Relaxed surfaces of BSb (F-43m)

Miller indices refer to the conventional cell with roughly a = 5.2 Å. A slab's termination, or an adsorbate's site, needn't be the most stable one. Unless it was free, the lattice is the bulk crystal's, which may come from another functional.

A (100) slab (12 B and 12 Sb atoms), relaxed in r2SCAN with the first 8 atoms held:
24
Lattice="3.711 0 0 0 7.422 0 0 0 28.7124" pbc="T T F"
B 0 0 12.388
B 0 3.711 12.388
Sb 1.855 0 13.7
Sb 1.855 3.711 13.7
B 1.855 1.855 15.012
B 1.855 5.566 15.012
Sb 0 1.855 16.324
Sb 0 5.566 16.324
B 0 4.756 7.619
B 0 6.382 7.618
Sb 1.855 3.81 8.379
Sb 1.855 7.325 8.38
B 1.855 1.857 9.611
B 1.855 5.566 9.902
Sb 0 1.856 10.998
Sb 0 5.566 11.148
B 0 0.008 17.586
B 0 3.707 17.656
Sb 1.855 7.373 18.883
Sb 1.855 3.71 19.018
B 1.855 1.795 20.23
B 1.855 5.602 20.26
Sb 0 1.426 21.498
Sb 0 5.832 21.643

A (100) slab (12 B and 12 Sb atoms), relaxed in r2SCAN with the first 8 atoms held:
24
Lattice="3.711 0 0 0 7.422 0 0 0 28.7124" pbc="T T F"
B 0 0 12.388
B 0 3.711 12.388
Sb 1.855 0 13.7
Sb 1.855 3.711 13.7
B 1.855 1.855 15.012
B 1.855 5.566 15.012
Sb 0 1.855 16.324
Sb 0 5.566 16.324
B 0 4.753 7.629
B 0 6.38 7.629
Sb 1.855 3.805 8.382
Sb 1.855 7.327 8.382
B 1.855 1.856 9.617
B 1.855 5.566 9.894
Sb 0 1.855 10.999
Sb 0 5.567 11.144
B 0 -0.001 17.588
B 0 3.711 17.656
Sb 1.855 0.003 18.881
Sb 1.855 3.712 19.007
B 1.855 1.812 20.24
B 1.855 5.613 20.241
Sb 0 1.517 21.557
Sb 0 5.917 21.55

A (110) slab (8 B and 8 Sb atoms), relaxed in r2SCAN:
16
Lattice="3.711 0 0 0 5.2481 0 0 0 27.2685" pbc="T T F"
Sb 1.855 1.387 6.945
B 0 0.277 7.556
B 1.855 2.573 8.988
Sb 0 3.862 9
Sb 1.855 1.255 10.835
B 0 5.198 10.868
B 1.855 2.565 12.7
Sb 0 3.875 12.713
Sb 1.855 1.251 14.556
B 0 5.189 14.568
B 1.855 2.573 16.4
Sb 0 3.879 16.433
Sb 1.855 1.238 18.268
B 0 5.197 18.28
B 1.855 2.901 19.712
Sb 0 4.011 20.324

A (311) slab (20 B and 20 Sb atoms), relaxed in r2SCAN with the first 20 atoms held:
40
Lattice="3.711 0 0 0 12.308 0 0 0 29.7081" pbc="T T F"
B 1.855 0.559 11.492
B 0 6.713 11.492
Sb 0 4.476 11.887
Sb 1.855 10.63 11.887
B 1.855 3.916 13.074
B 0 10.07 13.074
Sb 1.855 1.678 13.469
Sb 0 7.832 13.469
B 0 1.119 14.656
B 1.855 7.273 14.656
Sb 1.855 5.035 15.052
Sb 0 11.189 15.052
B 0 4.476 16.239
B 1.855 10.63 16.239
Sb 0 2.238 16.634
Sb 1.855 8.392 16.634
B 1.855 1.678 17.821
B 0 7.832 17.821
Sb 0 5.595 18.217
Sb 1.855 11.749 18.217
Sb 1.855 0.959 7.136
Sb 0 7.113 7.146
B 0 0.098 8.243
B 1.855 6.247 8.243
Sb 1.855 3.849 8.663
Sb 0 10.005 8.665
B 0 3.37 9.908
B 1.855 9.525 9.909
Sb 0 1.109 10.299
Sb 1.855 7.265 10.303
B 1.855 5.127 19.36
B 0 11.131 19.426
Sb 0 8.889 19.733
Sb 1.855 2.862 19.905
B 0 3.506 20.968
B 1.855 8.499 21.069
Sb 1.855 6.208 21.458
B 0 4.994 21.671
B 1.855 10.03 21.763
Sb 0 11.522 21.78

A (210) slab (26 B and 26 Sb atoms), relaxed in r2SCAN with the first 20 atoms held:
52
Lattice="5.2481 0 0 0 11.7352 0 0 0 28.949" pbc="T T F"
B 2.624 3.521 11.834
B 0 9.388 11.834
Sb 1.312 1.76 12.421
Sb 3.936 7.628 12.421
B 2.624 0 13.008
B 0 5.868 13.008
Sb 3.936 4.107 13.594
Sb 1.312 9.975 13.594
B 0 2.347 14.181
B 2.624 8.215 14.181
Sb 3.936 0.587 14.768
Sb 1.312 6.454 14.768
B 2.624 4.694 15.355
B 0 10.562 15.355
Sb 1.312 2.934 15.941
Sb 3.936 8.801 15.941
B 2.624 1.174 16.528
B 0 7.041 16.528
Sb 3.936 5.281 17.115
Sb 1.312 11.148 17.115
Sb 1.068 4.149 7.511
Sb 4.021 10.915 7.546
B 3.133 1.195 7.68
B 1.801 6.22 7.941
B 2.528 2.53 8.222
B 0.69 7.328 8.43
Sb 3.884 6.457 8.837
Sb 1.135 0.483 8.935
B 5.154 4.649 9.435
B 2.666 10.616 9.454
Sb 1.391 8.766 10.011
Sb 3.866 2.918 10.07
B 5.191 1.198 10.704
B 2.675 7.035 10.697
Sb 1.283 5.272 11.211
Sb 3.92 11.148 11.263
B 5.245 3.515 17.707
B 2.622 9.384 17.708
Sb 3.923 1.762 18.279
Sb 1.299 7.63 18.279
B 0.002 0.021 18.875
B 2.626 5.887 18.875
Sb 1.349 4.113 19.479
Sb 3.973 9.982 19.481
B 2.646 2.314 20.068
B 0.023 8.182 20.068
Sb 1.191 0.669 20.727
Sb 3.815 6.537 20.726
B 4.88 4.501 20.883
B 2.257 10.369 20.884
Sb 4.105 2.683 21.835
Sb 1.481 8.551 21.836
